Relaxed point defects in Zn5I2O12 (P312)

Each is one defect in a periodic cell, named by the atoms that it adds and removes. Nearby atoms may have rearranged, and its site needn't be the most stable one. Unless it was free, the lattice is the bulk crystal's, which may come from another functional.

One O vacancy (I8O47Zn20, charge +2), loosely relaxed in r2SCAN:
75
Lattice="-10.2113 0 0 -5.1056 -8.8432 0 -5.1056 0 9.0752" pbc="T T T"
O -10.986 -4.441 1.062
O -13.798 -8.761 1.226
O -8.691 -8.777 1.219
O -11.03 -7.551 1.236
O -5.947 -7.584 1.209
O -8.175 -5.747 1.181
O -8.369 -3.127 1.211
O -10.915 -1.397 1.22
O -5.805 -1.384 1.232
O -13.424 -5.769 1.292
O -5.953 -4.303 1.322
O -3.347 -3.202 1.339
Zn -9.963 -6.028 1.732
Zn -5.087 -5.967 1.707
Zn -2.562 -1.454 1.753
Zn -7.655 -1.439 1.758
I -12.442 -4.438 2.131
I -7.559 -4.388 2.329
I -10.229 -0.014 2.298
I -5.113 -0.025 2.309
O -14.597 -7.386 3.334
O -9.448 -7.416 3.333
O -11.85 -5.757 3.302
O -9.191 -4.512 3.303
O -11.913 -3.07 3.294
O -9.366 -1.357 3.342
O -11.827 -0.086 3.334
O -6.715 -0.06 3.344
O -6.716 -5.769 3.359
O -6.855 -2.998 3.421
O -4.258 -1.367 3.365
Zn -12.793 -7.395 4.547
Zn -10.187 -5.885 4.533
Zn -12.773 -1.462 4.522
Zn -7.712 -1.446 4.535
Zn -7.708 -7.397 4.568
Zn -10.181 -2.939 4.615
Zn -15.441 -5.996 4.654
Zn -5.263 -2.846 4.844
O -13.657 -5.712 5.501
O -13.575 -3.027 5.564
O -10.978 -7.406 5.715
O -11.185 -4.469 5.677
O -11.105 -1.355 5.747
O -3.549 -0.053 5.742
O -8.665 -0.045 5.727
O -16.162 -7.459 5.775
O -8.551 -5.756 5.759
O -6.104 -4.496 5.792
O -8.428 -2.997 5.755
O -6.06 -1.293 5.785
I -12.811 -4.42 6.665
I -10.239 -8.792 6.789
I -7.718 -4.413 6.817
I -10.238 0 6.79
Zn -10.274 -5.867 7.316
Zn -7.666 -1.456 7.348
Zn -12.782 -1.442 7.29
Zn -15.4 -5.885 7.453
O -12.155 -5.798 7.726
O -14.341 -4.327 7.74
O -14.503 -7.522 7.832
O -12.014 -3.137 7.767
O -14.625 -1.342 7.821
O -16.856 -8.788 7.897
O -11.765 -8.74 7.87
O -9.417 -7.511 7.87
O -17.249 -5.783 7.908
O -9.257 -4.334 7.894
O -6.88 -3.132 7.904
O -9.52 -1.356 7.86
Zn -12.758 -7.383 9.046
Zn -15.215 -2.886 9.007
Zn -10.305 -2.927 9.011
Zn -17.873 -7.418 9.065

One O vacancy (I8O47Zn20, charge +1, atomic moments summing to 0.8 μB), loosely relaxed in r2SCAN:
75
Lattice="-10.2113 0 0 -5.1056 -8.8432 0 -5.1056 0 9.0752" pbc="T T T"
Zn -12.75 -7.395 0.007
Zn -7.683 -7.383 0.002
O -13.784 -8.757 1.226
O -8.661 -8.8 1.228
O -10.986 -7.565 1.222
O -5.949 -7.581 1.199
O -13.436 -5.826 1.197
O -8.259 -5.762 1.216
O -11.134 -4.399 1.174
O -8.396 -3.129 1.221
O -3.351 -3.149 1.201
O -10.891 -1.373 1.217
O -5.799 -1.379 1.224
O -5.993 -4.323 1.294
Zn -5.077 -5.962 1.657
Zn -2.53 -1.492 1.736
Zn -10.086 -5.95 1.802
Zn -7.647 -1.444 1.757
I -12.629 -4.444 2.243
I -15.321 -8.841 2.295
I -7.58 -4.403 2.325
I -5.089 -0.029 2.306
O -14.583 -7.366 3.321
O -11.77 -5.854 3.309
O -6.713 -5.771 3.344
O -9.186 -4.496 3.333
O -11.896 -2.961 3.314
O -9.348 -1.333 3.341
O -11.8 -0.06 3.34
O -6.699 -0.072 3.337
O -9.424 -7.455 3.354
O -6.855 -3 3.4
O -4.261 -1.389 3.366
Zn -12.744 -7.352 4.486
Zn -10.176 -5.892 4.548
Zn -12.761 -1.488 4.504
Zn -7.709 -1.44 4.536
Zn -7.698 -7.418 4.554
Zn -15.427 -5.991 4.644
Zn -10.21 -2.937 4.551
Zn -5.255 -2.837 4.828
O -13.656 -5.706 5.528
O -13.582 -3.028 5.602
O -10.96 -7.414 5.737
O -8.534 -5.77 5.738
O -11.201 -4.471 5.69
O -8.434 -3.001 5.73
O -11.098 -1.348 5.747
O -8.657 -0.028 5.718
O -16.157 -7.457 5.758
O -6.094 -4.487 5.758
O -6.06 -1.296 5.785
O -3.54 -0.085 5.755
I -12.811 -4.414 6.691
I -15.338 -8.839 6.777
I -10.232 -8.807 6.803
I -7.708 -4.413 6.79
Zn -10.275 -5.88 7.316
Zn -7.663 -1.456 7.346
Zn -12.779 -1.441 7.307
Zn -15.387 -5.882 7.462
O -14.499 -7.521 7.826
O -12.152 -5.797 7.759
O -14.344 -4.326 7.775
O -12.002 -3.134 7.79
O -14.633 -1.363 7.838
O -16.851 -8.775 7.889
O -11.763 -8.744 7.88
O -9.404 -7.521 7.871
O -17.234 -5.78 7.871
O -9.253 -4.339 7.851
O -6.866 -3.133 7.866
O -9.512 -1.347 7.852
Zn -15.268 -2.921 9.072
Zn -10.231 -2.925 9.051

One Zn vacancy (I8O48Zn19, charge -2), loosely relaxed in r2SCAN:
75
Lattice="-10.2113 0 0 -5.1056 -8.8432 0 -5.1056 0 9.0752" pbc="T T T"
O -8.671 -8.808 1.24
O -13.741 -8.742 1.192
O -11.004 -7.536 1.24
O -5.891 -7.44 1.201
O -13.598 -5.801 1.219
O -8.389 -5.822 1.204
O -11.297 -4.377 1.212
O -6.062 -4.44 1.207
O -8.454 -3.178 1.206
O -3.425 -3.112 1.193
O -5.83 -1.352 1.229
O -10.883 -1.299 1.189
Zn -7.693 -1.502 1.783
Zn -2.498 -1.5 1.772
Zn -10.231 -5.855 1.93
I -15.294 -8.737 2.253
I -7.59 -4.496 2.27
I -12.868 -4.45 2.271
I -5.105 -0.003 2.32
O -11.957 -5.759 3.329
O -9.253 -4.529 3.317
O -6.889 -3.059 3.329
O -12.051 -2.963 3.265
O -9.33 -1.341 3.283
O -6.715 -0.094 3.334
O -11.789 -0.024 3.307
O -14.498 -7.48 3.397
O -9.493 -7.432 3.373
O -6.874 -5.824 3.373
O -14.346 -4.374 3.426
O -4.262 -1.342 3.378
Zn -15.32 -5.879 4.263
Zn -10.218 -2.955 4.358
Zn -12.762 -7.388 4.535
Zn -7.658 -7.379 4.536
Zn -12.763 -1.484 4.534
Zn -7.657 -1.52 4.536
Zn -5.1 -2.957 4.71
Zn -10.205 -5.877 4.808
O -11.181 -4.373 5.642
O -11.025 -7.481 5.669
O -16.031 -7.432 5.695
O -13.571 -5.759 5.74
O -8.442 -5.825 5.698
O -8.425 -3.059 5.739
O -11.053 -1.341 5.69
O -8.599 -0.092 5.734
O -6.062 -4.53 5.753
O -13.477 -2.963 5.803
O -5.985 -1.343 5.786
O -3.526 -0.024 5.762
I -10.209 -0.004 6.748
I -10.234 -8.738 6.814
I -12.659 -4.451 6.797
I -7.724 -4.497 6.798
Zn -15.295 -5.855 7.142
Zn -12.818 -1.501 7.295
Zn -7.623 -1.502 7.287
O -16.855 -8.808 7.827
O -14.522 -7.536 7.829
O -11.927 -5.801 7.849
O -9.486 -1.353 7.84
O -11.786 -8.742 7.876
O -9.423 -7.441 7.866
O -17.138 -5.821 7.865
O -14.228 -4.377 7.856
O -9.254 -4.439 7.861
O -6.861 -3.177 7.862
O -11.89 -3.112 7.874
O -14.644 -1.297 7.881
Zn -17.795 -7.378 9.071
Zn -12.835 -7.376 9.074
Zn -10.208 -5.885 9.072
Zn -15.317 -2.991 9.073
Zn -10.212 -2.903 9.073

One I vacancy (I7O48Zn20, charge -7), loosely relaxed in r2SCAN:
75
Lattice="-10.2113 0 0 -5.1056 -8.8432 0 -5.1056 0 9.0752" pbc="T T T"
Zn -5.1 -2.797 0.168
O -6.113 -7.309 0.935
O -13.539 -8.62 1.002
O -10.852 -1.714 1.014
O -11.325 -4.502 1.141
O -8.657 -8.812 1.228
O -10.91 -7.51 1.185
O -8.41 -5.711 1.151
O -6.022 -4.392 1.152
O -8.363 -3.132 1.207
O -3.375 -3.064 1.182
O -13.655 -5.778 1.263
O -5.885 -1.348 1.253
Zn -1.624 -0.284 1.645
Zn -9.083 -1.371 1.716
Zn -14.701 -7.484 1.964
Zn -10.2 -5.867 1.966
I -12.858 -4.351 2.235
I -7.547 -4.423 2.231
I -5.11 -0.055 2.261
O -11.765 -8.804 3.329
O -9.517 -7.402 3.334
O -6.848 -5.806 3.289
O -11.926 -5.707 3.31
O -9.203 -4.549 3.301
O -11.973 -3.073 3.305
O -14.33 -4.285 3.424
O -6.772 -3.164 3.404
O -4.378 -1.353 3.424
O -17.057 -8.79 3.507
O -9.278 -1.584 3.585
O -14.41 -7.277 3.761
Zn -12.736 -1.486 4.218
Zn -7.555 -1.476 4.25
Zn -15.348 -5.765 4.288
Zn -7.677 -7.389 4.422
Zn -10.189 -2.978 4.423
Zn -12.71 -7.34 4.478
Zn -5.087 -2.901 4.638
Zn -10.229 -5.879 4.727
O -11.093 -7.435 5.648
O -8.446 -5.893 5.644
O -11.156 -4.353 5.661
O -8.421 -3.177 5.738
O -13.464 -2.908 5.74
O -6.057 -1.365 5.712
O -3.616 0.001 5.707
O -16.048 -7.435 5.839
O -13.564 -5.635 5.751
O -6.07 -4.588 5.757
O -11.108 -1.347 5.782
O -8.598 -0.143 5.823
I -10.268 -8.727 6.771
I -7.767 -4.57 6.784
I -12.681 -4.357 6.782
I -10.194 -0.035 6.763
Zn -15.274 -5.883 7.115
Zn -7.653 -1.557 7.172
Zn -12.824 -1.404 7.167
O -11.816 -8.785 7.8
O -9.482 -7.404 7.757
O -11.999 -5.721 7.808
O -14.296 -4.31 7.824
O -6.912 -3.245 7.798
O -14.66 -1.292 7.759
O -16.804 -8.84 7.876
O -14.498 -7.526 7.86
O -17.145 -5.866 7.859
O -9.273 -4.503 7.855
O -11.931 -3.049 7.859
O -9.478 -1.394 7.878
Zn -10.306 -5.877 8.943
Zn -17.664 -7.436 9.03
Zn -12.904 -7.257 9.011
Zn -15.472 -3.118 8.97

One I vacancy (I7O48Zn20, charge -6, atomic moments summing to 0.9 μB), loosely relaxed in r2SCAN:
75
Lattice="-10.2113 0 0 -5.1056 -8.8432 0 -5.1056 0 9.0752" pbc="T T T"
Zn -5.103 -2.796 0.172
O -6.113 -7.328 0.941
O -13.53 -8.618 1.011
O -10.817 -1.663 1.012
O -11.315 -4.488 1.14
O -8.659 -8.813 1.229
O -10.914 -7.508 1.186
O -13.646 -5.781 1.242
O -8.411 -5.709 1.153
O -6.031 -4.394 1.151
O -8.38 -3.125 1.204
O -3.37 -3.063 1.175
O -5.893 -1.342 1.25
Zn -9.053 -1.363 1.719
Zn -1.652 -0.272 1.685
Zn -14.704 -7.445 1.95
Zn -10.201 -5.866 1.971
I -7.553 -4.423 2.234
I -12.854 -4.348 2.232
I -5.118 -0.054 2.267
O -11.79 -8.805 3.323
O -9.523 -7.411 3.339
O -6.847 -5.805 3.289
O -11.928 -5.702 3.302
O -9.205 -4.541 3.303
O -11.963 -3.052 3.284
O -14.324 -4.289 3.415
O -6.782 -3.153 3.394
O -4.389 -1.351 3.428
O -17.072 -8.796 3.527
O -9.296 -1.578 3.557
O -14.399 -7.291 3.743
Zn -12.756 -1.497 4.239
Zn -15.339 -5.774 4.278
Zn -7.557 -1.48 4.264
Zn -7.68 -7.379 4.44
Zn -10.196 -2.985 4.434
Zn -12.705 -7.335 4.494
Zn -5.094 -2.909 4.64
Zn -10.227 -5.887 4.734
O -11.083 -7.444 5.67
O -8.448 -5.888 5.653
O -13.56 -5.646 5.743
O -6.068 -4.58 5.747
O -11.157 -4.361 5.657
O -8.417 -3.161 5.731
O -13.469 -2.914 5.739
O -6.048 -1.36 5.728
O -3.617 -0.009 5.734
O -16.047 -7.439 5.819
O -11.105 -1.356 5.767
O -8.601 -0.162 5.8
I -10.271 -8.741 6.792
I -7.757 -4.556 6.779
I -12.678 -4.366 6.778
I -10.201 -0.038 6.752
Zn -15.27 -5.886 7.094
Zn -7.667 -1.553 7.172
Zn -12.824 -1.425 7.166
O -11.819 -8.797 7.824
O -14.5 -7.533 7.842
O -9.471 -7.427 7.798
O -17.131 -5.852 7.849
O -11.998 -5.735 7.803
O -9.264 -4.495 7.846
O -14.289 -4.325 7.819
O -6.9 -3.229 7.797
O -14.656 -1.304 7.799
O -16.818 -8.837 7.86
O -11.926 -3.061 7.856
O -9.489 -1.388 7.874
Zn -10.312 -5.866 8.924
Zn -17.635 -7.409 9.014
Zn -12.913 -7.252 9.006
Zn -15.462 -3.148 8.973

One interstitial O atom (I8O49Zn20, charge -2), loosely relaxed in r2SCAN:
77
Lattice="-10.2113 0 0 -5.1056 -8.8432 0 -5.1056 0 9.0752" pbc="T T T"
Zn -12.781 -7.369 0.029
Zn -10.186 -2.933 0.007
O -9.148 -5.588 0.753
O -8.492 -3.015 1.116
O -13.758 -8.784 1.173
O -5.851 -7.606 1.172
O -11.043 -7.535 1.23
O -7.977 -6.369 1.186
O -13.608 -5.784 1.185
O -11.348 -4.36 1.215
O -6.067 -4.315 1.156
O -3.456 -3.108 1.172
O -10.901 -1.374 1.171
O -5.805 -1.359 1.176
O -3.592 -0.047 1.167
Zn -7.623 -1.443 1.704
Zn -2.523 -1.52 1.763
Zn -5.21 -5.931 1.951
Zn -10.36 -5.838 2.222
I -7.629 -4.359 2.244
I -12.878 -4.414 2.252
I -10.178 -0.03 2.267
I -5.098 -0.007 2.256
O -14.541 -7.514 3.343
O -9.477 -7.45 3.332
O -12.065 -5.757 3.333
O -14.423 -4.466 3.33
O -12.129 -2.974 3.275
O -6.885 -2.936 3.304
O -9.37 -1.395 3.306
O -4.275 -1.344 3.334
O -11.806 -0.113 3.276
O -6.705 -0.074 3.306
O -6.593 -5.867 3.459
O -9.516 -4.509 3.557
Zn -7.592 -7.334 4.348
Zn -12.774 -7.385 4.46
Zn -10.301 -2.983 4.469
Zn -5.106 -2.948 4.49
Zn -7.684 -1.508 4.496
Zn -12.788 -1.447 4.528
Zn -15.33 -5.916 4.777
Zn -10.136 -5.863 4.829
O -13.572 -5.801 5.644
O -16.092 -7.554 5.653
O -10.994 -7.447 5.686
O -11.212 -4.445 5.725
O -6.059 -4.403 5.705
O -13.511 -2.986 5.656
O -11.087 -1.415 5.701
O -5.94 -1.349 5.674
O -8.614 -0.121 5.685
O -3.499 -0.011 5.681
O -8.372 -5.826 5.764
O -8.35 -3.023 5.77
I -10.193 -8.839 6.693
I -12.812 -4.43 6.696
I -10.23 -0.031 6.711
I -7.58 -4.461 6.772
Zn -7.678 -1.562 7.234
Zn -12.751 -1.505 7.361
O -14.39 -4.261 7.648
O -14.446 -7.615 7.75
Zn -10.27 -5.857 7.747
O -16.844 -8.791 7.838
O -9.407 -7.543 7.814
O -12.149 -5.795 7.802
O -9.144 -4.361 7.834
O -11.969 -3.171 7.83
O -9.521 -1.389 7.805
O -14.6 -1.332 7.792
O -6.63 -0.022 7.774
O -17.101 -5.835 7.871
O -6.801 -3.157 7.893
Zn -15.226 -5.933 8.175
Zn -12.718 -7.639 8.899
Zn -10.22 -2.933 9.04

One interstitial O atom (I8O49Zn20, charge -1, atomic moments summing to 0.9 μB), loosely relaxed in r2SCAN:
77
Lattice="-10.2113 0 0 -5.1056 -8.8432 0 -5.1056 0 9.0752" pbc="T T T"
Zn -12.77 -7.366 0.026
Zn -10.215 -2.933 0.023
O -9.258 -5.763 0.655
O -8.123 -6.357 1.062
O -13.783 -8.762 1.162
O -8.709 -8.841 1.177
O -5.898 -7.589 1.171
O -11.071 -7.527 1.248
O -13.603 -5.764 1.202
O -11.353 -4.351 1.232
O -6.081 -4.319 1.202
O -8.514 -3.065 1.156
O -3.465 -3.089 1.184
O -10.92 -1.36 1.172
O -5.824 -1.354 1.194
Zn -7.665 -1.441 1.643
Zn -2.545 -1.493 1.764
Zn -5.195 -5.933 1.938
Zn -10.421 -5.827 2.222
I -10.221 -8.842 2.275
I -12.889 -4.391 2.266
I -10.198 -0.016 2.264
I -7.609 -4.322 2.352
O -14.551 -7.491 3.33
O -9.479 -7.415 3.312
O -12.129 -2.961 3.286
O -9.363 -1.376 3.287
O -4.274 -1.329 3.332
O -11.811 -0.094 3.286
O -6.718 -0.064 3.317
O -6.619 -5.867 3.449
O -12.074 -5.736 3.362
O -14.43 -4.444 3.357
O -6.872 -2.932 3.351
O -9.507 -4.498 3.531
Zn -7.589 -7.34 4.416
Zn -12.77 -7.381 4.468
Zn -10.289 -2.977 4.468
Zn -7.679 -1.472 4.496
Zn -12.774 -1.449 4.524
Zn -5.069 -2.949 4.571
Zn -15.308 -5.921 4.732
Zn -10.131 -5.867 4.825
O -16.067 -7.538 5.672
O -10.977 -7.462 5.686
O -13.575 -5.794 5.686
O -11.187 -4.446 5.725
O -6.033 -4.439 5.738
O -13.481 -2.986 5.687
O -11.068 -1.418 5.689
O -5.919 -1.365 5.668
O -8.607 -0.117 5.68
O -3.477 -0.015 5.672
O -8.378 -5.82 5.758
O -8.333 -3.028 5.757
I -12.77 -4.428 6.714
I -10.217 -0.048 6.71
I -5.066 -0.01 6.689
I -7.586 -4.459 6.775
Zn -7.67 -1.579 7.234
Zn -12.736 -1.51 7.345
Zn -10.236 -5.875 7.737
O -14.333 -4.262 7.715
O -16.828 -8.801 7.832
O -14.428 -7.64 7.752
O -9.389 -7.561 7.811
O -12.114 -5.802 7.819
O -9.144 -4.358 7.835
O -11.937 -3.168 7.843
O -9.509 -1.401 7.806
O -14.582 -1.346 7.79
O -6.607 -0.055 7.756
Zn -15.241 -5.94 7.884
O -17.123 -5.833 7.881
O -6.792 -3.166 7.892
Zn -12.693 -7.693 8.849
Zn -10.221 -2.935 9.066

One interstitial Zn atom (I8O48Zn21, charge +2), loosely relaxed in r2SCAN:
77
Lattice="-10.2113 0 0 -5.1056 -8.8432 0 -5.1056 0 9.0752" pbc="T T T"
Zn -7.654 -7.353 0.183
O -8.692 -8.798 1.163
O -5.919 -7.584 1.178
O -8.377 -5.785 1.216
O -11.256 -4.352 1.182
O -6.151 -4.366 1.202
O -8.512 -3.155 1.229
O -3.395 -3.146 1.176
O -10.923 -1.373 1.159
O -5.797 -1.38 1.193
O -13.742 -8.736 1.298
O -11.106 -7.557 1.286
O -13.452 -5.869 1.293
Zn -10.209 -5.873 1.746
Zn -5.147 -5.899 1.738
Zn -7.65 -1.525 1.693
Zn -2.556 -1.495 1.715
I -12.767 -4.374 2.287
I -7.667 -4.428 2.312
I -5.069 -0.057 2.293
I -10.269 -0.047 2.292
Zn -12.772 -7.386 2.73
O -14.656 -7.461 3.326
O -9.456 -7.472 3.322
O -6.795 -5.792 3.327
O -11.886 -5.719 3.32
O -14.356 -4.485 3.324
O -9.272 -4.522 3.34
O -12.017 -2.985 3.315
O -6.924 -3.007 3.337
O -9.395 -1.372 3.329
O -4.224 -1.392 3.316
O -11.861 -0.09 3.297
O -6.662 -0.135 3.327
Zn -7.67 -7.35 4.53
Zn -15.296 -5.938 4.535
Zn -10.251 -5.936 4.535
Zn -10.199 -2.979 4.53
Zn -5.136 -2.984 4.531
Zn -12.773 -1.486 4.531
Zn -7.664 -1.454 4.531
O -16.096 -7.477 5.722
O -10.89 -7.464 5.724
O -8.541 -5.79 5.734
O -13.659 -5.715 5.736
O -11.189 -4.484 5.732
O -6.062 -4.52 5.717
O -13.527 -2.983 5.745
O -8.41 -3.009 5.716
O -11.108 -1.396 5.736
O -5.938 -1.372 5.725
O -8.675 -0.132 5.72
O -3.474 -0.086 5.75
Zn -12.774 -7.386 6.314
I -7.665 -4.427 6.744
I -12.774 -4.374 6.768
I -10.268 -0.056 6.754
I -5.063 -0.049 6.76
Zn -15.334 -5.871 7.337
Zn -10.189 -5.896 7.34
Zn -12.778 -1.501 7.351
Zn -7.689 -1.523 7.37
O -11.806 -8.734 7.75
O -14.442 -7.557 7.76
O -12.096 -5.873 7.761
O -17.171 -5.787 7.838
O -6.823 -3.152 7.826
O -16.855 -8.8 7.883
O -9.414 -7.584 7.873
O -9.182 -4.362 7.855
O -14.286 -4.348 7.873
O -11.933 -3.149 7.884
O -14.623 -1.372 7.894
O -9.542 -1.378 7.856
Zn -17.888 -7.36 8.871
Zn -15.327 -2.994 9.068
Zn -10.216 -2.967 9.07

One interstitial I atom (I9O48Zn20, charge +7), relaxed in r2SCAN:
77
Lattice="-10.2113 0 0 -5.1056 -8.8432 0 -5.1056 0 9.0752" pbc="T T T"
Zn -12.87 -7.53 0.002
Zn -7.561 -7.528 0.002
I -10.22 -5.863 0
O -11.025 -7.197 1.099
O -8.692 -5.913 1.143
O -10.986 -4.527 1.124
O -13.815 -8.799 1.204
O -8.668 -8.817 1.225
O -13.531 -5.802 1.183
O -6.218 -4.327 1.217
O -3.368 -3.173 1.157
O -8.535 -3.115 1.225
O -5.803 -1.301 1.174
O -5.973 -7.578 1.259
Zn -5.206 -5.892 1.319
O -10.896 -1.374 1.252
Zn -2.508 -1.534 1.72
Zn -7.641 -1.445 1.714
I -12.943 -4.453 2.339
I -10.201 -0.022 2.329
I -7.694 -4.293 2.361
I -5.01 -0.12 2.367
Zn -10.288 -5.931 2.725
O -11.78 -8.826 3.211
O -7.071 -5.836 3.216
O -12.026 -3.077 3.233
O -14.514 -7.482 3.359
O -9.441 -7.542 3.418
O -12.081 -5.74 3.39
O -14.472 -4.406 3.37
O -6.919 -2.95 3.35
O -4.23 -1.47 3.353
O -9.311 -1.345 3.375
O -11.801 -0.119 3.352
O -9.245 -4.449 3.462
Zn -15.505 -5.951 3.918
Zn -10.198 -2.898 4.428
Zn -7.669 -7.527 4.54
Zn -12.766 -7.367 4.538
Zn -12.768 -1.549 4.534
Zn -7.663 -1.374 4.535
Zn -5.128 -2.905 4.644
Zn -10.045 -5.921 5.165
O -16.09 -7.509 5.644
O -6.089 -4.439 5.617
O -11.012 -7.476 5.699
O -13.439 -5.73 5.697
O -11.061 -4.375 5.714
O -8.409 -2.942 5.73
O -11.097 -1.445 5.717
O -6.015 -1.339 5.696
O -3.522 -0.116 5.717
O -13.508 -3.071 5.842
O -13.755 -8.807 5.851
O -8.267 -5.828 5.872
Zn -15.233 -5.896 6.353
I -12.588 -4.439 6.745
I -7.636 -4.285 6.721
I -10.313 -0.094 6.7
I -5.125 -0.016 6.74
Zn -12.811 -1.516 7.342
Zn -7.687 -1.434 7.35
O -16.87 -8.795 7.836
O -9.35 -7.578 7.815
Zn -10.113 -5.891 7.769
O -14.638 -1.369 7.815
O -11.725 -8.785 7.859
O -16.853 -5.901 7.932
O -11.999 -5.786 7.9
O -9.112 -4.316 7.867
O -11.962 -3.154 7.928
O -6.796 -3.102 7.856
O -9.523 -1.28 7.889
O -14.514 -7.19 7.966
O -14.554 -4.523 7.958
Zn -10.211 -2.86 9.071
Zn -15.319 -2.741 9.071

One interstitial I atom (I9O48Zn20, charge +5), loosely relaxed in r2SCAN:
77
Lattice="-10.2113 0 0 -5.1056 -8.8432 0 -5.1056 0 9.0752" pbc="T T T"
I -10.237 -5.885 0.02
O -13.821 -8.837 1.191
O -8.684 -8.768 1.215
O -5.952 -7.564 1.248
O -11.018 -7.347 1.209
O -13.475 -5.813 1.193
O -11.11 -4.485 1.233
O -6.198 -4.34 1.216
O -3.36 -3.175 1.155
O -8.548 -3.141 1.223
O -10.941 -1.364 1.232
O -5.816 -1.3 1.166
Zn -5.146 -5.884 1.337
O -8.586 -5.827 1.262
Zn -7.648 -1.483 1.741
Zn -2.562 -1.507 1.731
I -12.863 -4.433 2.329
I -7.699 -4.347 2.346
I -5.061 -0.066 2.337
I -10.209 -0.037 2.318
Zn -10.252 -5.904 2.727
O -14.498 -7.499 3.331
O -7.003 -5.824 3.275
O -14.432 -4.41 3.338
O -12.032 -3.033 3.272
O -6.917 -2.969 3.322
O -4.234 -1.422 3.315
O -11.806 -0.093 3.339
O -6.7 -0.035 3.255
O -9.459 -7.533 3.435
O -12.049 -5.741 3.415
O -9.344 -1.37 3.359
O -9.233 -4.427 3.488
Zn -15.432 -5.949 3.946
Zn -7.665 -7.46 4.539
Zn -12.768 -7.396 4.538
Zn -10.222 -2.897 4.493
Zn -12.766 -1.508 4.529
Zn -7.662 -1.432 4.531
Zn -5.102 -2.916 4.596
Zn -10.13 -5.902 5.159
O -16.067 -7.498 5.622
O -6.1 -4.436 5.61
O -11.031 -7.492 5.718
O -13.468 -5.727 5.675
O -11.085 -1.397 5.745
O -5.979 -1.363 5.699
O -3.513 -0.083 5.717
O -8.338 -5.821 5.821
O -11.109 -4.37 5.765
O -13.5 -3.017 5.792
O -8.401 -2.964 5.767
O -8.616 -0.029 5.791
Zn -15.256 -5.885 6.382
I -7.632 -4.349 6.745
I -10.249 -0.043 6.728
I -5.113 -0.028 6.738
I -12.686 -4.41 6.767
Zn -12.759 -1.479 7.313
Zn -7.673 -1.483 7.325
O -16.847 -8.751 7.839
O -9.377 -7.558 7.815
O -14.523 -7.37 7.839
Zn -10.185 -5.88 7.755
O -16.969 -5.834 7.85
O -14.415 -4.448 7.828
O -14.594 -1.352 7.824
O -11.717 -8.826 7.858
O -12.065 -5.792 7.905
O -9.133 -4.334 7.877
O -11.977 -3.144 7.933
O -6.779 -3.14 7.866
O -9.505 -1.293 7.889
Zn -18 -7.55 9.074
Zn -12.652 -7.541 9.056
Zn -10.218 -2.871 9.066
Zn -15.31 -2.728 9.065

One interstitial I atom (I9O48Zn20, charge +6, atomic moments summing to 0.9 μB), loosely relaxed in r2SCAN:
77
Lattice="-10.2113 0 0 -5.1056 -8.8432 0 -5.1056 0 9.0752" pbc="T T T"
Zn -12.889 -7.544 0.006
I -10.216 -5.867 0.001
O -11.011 -7.267 1.148
O -3.362 -3.162 1.147
O -13.817 -8.816 1.21
O -8.682 -8.783 1.213
O -8.636 -5.869 1.195
O -13.51 -5.802 1.171
O -11.058 -4.508 1.178
O -6.218 -4.336 1.214
O -8.557 -3.132 1.225
O -10.921 -1.365 1.247
O -5.818 -1.295 1.171
O -5.963 -7.569 1.254
Zn -5.18 -5.886 1.333
Zn -7.65 -1.47 1.732
Zn -2.541 -1.506 1.727
I -12.906 -4.443 2.313
I -7.706 -4.326 2.344
I -5.037 -0.086 2.344
I -10.209 -0.022 2.329
Zn -10.293 -5.925 2.724
O -11.794 -8.841 3.236
O -7.035 -5.829 3.246
O -14.455 -4.398 3.338
O -12.032 -3.058 3.251
O -6.937 -2.962 3.334
O -4.238 -1.439 3.33
O -14.516 -7.484 3.354
O -9.448 -7.53 3.42
O -12.081 -5.739 3.391
O -9.335 -1.355 3.376
O -11.808 -0.107 3.351
O -9.251 -4.451 3.471
Zn -15.465 -5.93 3.934
Zn -7.665 -7.5 4.541
Zn -12.768 -7.378 4.54
Zn -10.209 -2.907 4.467
Zn -12.77 -1.536 4.53
Zn -7.665 -1.39 4.534
Zn -5.12 -2.91 4.606
Zn -10.067 -5.916 5.155
O -16.082 -7.513 5.645
O -6.078 -4.442 5.614
O -11.014 -7.479 5.708
O -13.454 -5.735 5.69
O -11.084 -4.386 5.74
O -8.391 -2.957 5.744
O -11.091 -1.425 5.738
O -5.994 -1.349 5.694
O -3.518 -0.105 5.716
O -13.742 -8.833 5.828
O -8.288 -5.827 5.845
O -13.503 -3.056 5.819
Zn -15.241 -5.909 6.362
I -7.622 -4.317 6.737
I -10.287 -0.074 6.726
I -5.117 -0.017 6.74
I -12.632 -4.437 6.767
Zn -12.785 -1.501 7.328
Zn -7.675 -1.461 7.338
O -16.859 -8.775 7.85
O -9.36 -7.569 7.817
Zn -10.142 -5.887 7.758
O -14.616 -1.362 7.818
O -11.721 -8.806 7.856
O -14.525 -7.27 7.922
O -16.896 -5.864 7.89
O -12.024 -5.794 7.908
O -14.475 -4.496 7.896
O -9.111 -4.33 7.866
O -11.966 -3.152 7.93
O -6.773 -3.122 7.858
O -9.509 -1.288 7.895
Zn -12.647 -7.541 9.07
Zn -10.214 -2.863 9.072
Zn -15.317 -2.721 9.073
